Relaxed structures: Fm-3m Au(100) on P63/mmc CaIn2P2(0001)

5 cells of Au(100) on 3 of CaIn2P2(0001), with [001] along [11-20]; the film is strained by +2.0% and −1.8% in the plane and −0.1% along its normal. The learned potential PET-MAD placed the film on the substrate, for up to three pairs of terminations. DFT then relaxed up to 6 Å on each side of the interface, with the rest of the substrate held and the rest of the film rigid, and the same atoms of each slab alone.

The interface (Au30Ca9In18P18), relaxed in r2SCAN+rVV10:
75
Lattice="4.0356 0 0 -2.0178 10.4848 0 0 0 50.4" pbc="T T F"
In 2.017 1.164 7.156
In 0 4.659 7.156
In 2.017 8.154 7.156
P 0.001 2.332 8.412
P 2.019 5.827 8.412
P 0.001 9.322 8.412
Ca 0.002 0.003 10.14
Ca 2.019 3.498 10.14
Ca 0.002 6.993 10.14
P 2.018 1.165 11.957
P 0 4.66 11.957
P 2.018 8.155 11.957
In 0 2.33 13.134
In 2.018 5.825 13.134
In 0 9.32 13.134
In 0 2.33 15.914
In 2.018 5.825 15.914
In 0 9.32 15.914
P 2.018 1.165 17.09
P 0 4.66 17.09
P 2.018 8.155 17.09
Ca 0 0 18.879
Ca 2.018 3.495 18.879
Ca 0 6.99 18.879
P 0 2.33 20.668
P 2.018 5.825 20.668
P 0 9.32 20.668
In 2.018 1.165 21.845
In 0 4.66 21.845
In 2.018 8.155 21.845
In 2.018 1.165 24.625
In 0 4.66 24.625
In 2.018 8.155 24.625
P 0 2.33 25.801
P 2.018 5.825 25.801
P 0 9.32 25.801
Ca 4.03 0.01 27.589
Ca 2.032 3.496 27.607
Ca -0.007 6.984 27.577
P 1.987 8.165 29.327
P 1.996 1.157 29.396
P 0.056 4.671 29.397
In -0.024 2.332 30.603
In 2.127 5.87 30.591
In -0.071 9.282 30.58
Au -0.966 7.534 32.802
Au 0.979 1.254 32.945
Au 3.011 3.342 32.957
Au 1.027 5.443 32.994
Au 1.015 9.651 32.991
Au 2.996 1.24 35.035
Au 1.028 3.36 35.03
Au -0.97 5.462 35.01
Au 1.023 7.545 35.005
Au -1.037 9.626 35
Au 0.998 1.255 37.047
Au 1.026 5.448 37.05
Au -1 7.544 37.036
Au 3.034 3.343 37.052
Au 1.002 9.637 37.051
Au 3.029 1.249 39.084
Au 1.011 3.346 39.084
Au -1.007 5.443 39.084
Au 1.011 7.54 39.084
Au -1.007 9.637 39.084
Au 1.008 1.241 41.15
Au 3.026 3.338 41.15
Au 1.008 5.435 41.15
Au -1.01 7.532 41.15
Au 1.008 9.629 41.15
Au 3.026 1.242 43.187
Au 1.008 3.339 43.187
Au -1.01 5.436 43.187
Au 1.008 7.533 43.187
Au -1.01 9.63 43.187

The strained slab of Fm-3m Au(100) alone (Au30), relaxed in r2SCAN+rVV10:
30
Lattice="4.0356 0 0 -2.0178 10.4848 0 0 0 24" pbc="T T F"
Au 1.017 1.251 6.934
Au 3.035 3.347 6.934
Au 1.017 5.443 6.934
Au -1.001 7.541 6.933
Au 1.017 9.639 6.933
Au 3.034 1.25 8.954
Au 1.017 3.347 8.953
Au -1.001 5.444 8.953
Au 1.017 7.542 8.952
Au -1.001 9.638 8.953
Au 1.016 1.252 10.976
Au 3.034 3.349 10.975
Au 1.017 5.446 10.975
Au -1.001 7.542 10.975
Au 1.017 9.639 10.975
Au 3.034 1.252 13.031
Au 1.016 3.349 13.031
Au -1.001 5.446 13.031
Au 1.016 7.543 13.031
Au -1.001 9.64 13.031
Au 1.013 1.244 15.097
Au 3.031 3.341 15.097
Au 1.013 5.438 15.097
Au -1.005 7.535 15.097
Au 1.013 9.632 15.097
Au 3.031 1.245 17.134
Au 1.014 3.342 17.134
Au -1.004 5.439 17.134
Au 1.014 7.536 17.134
Au -1.004 9.633 17.134
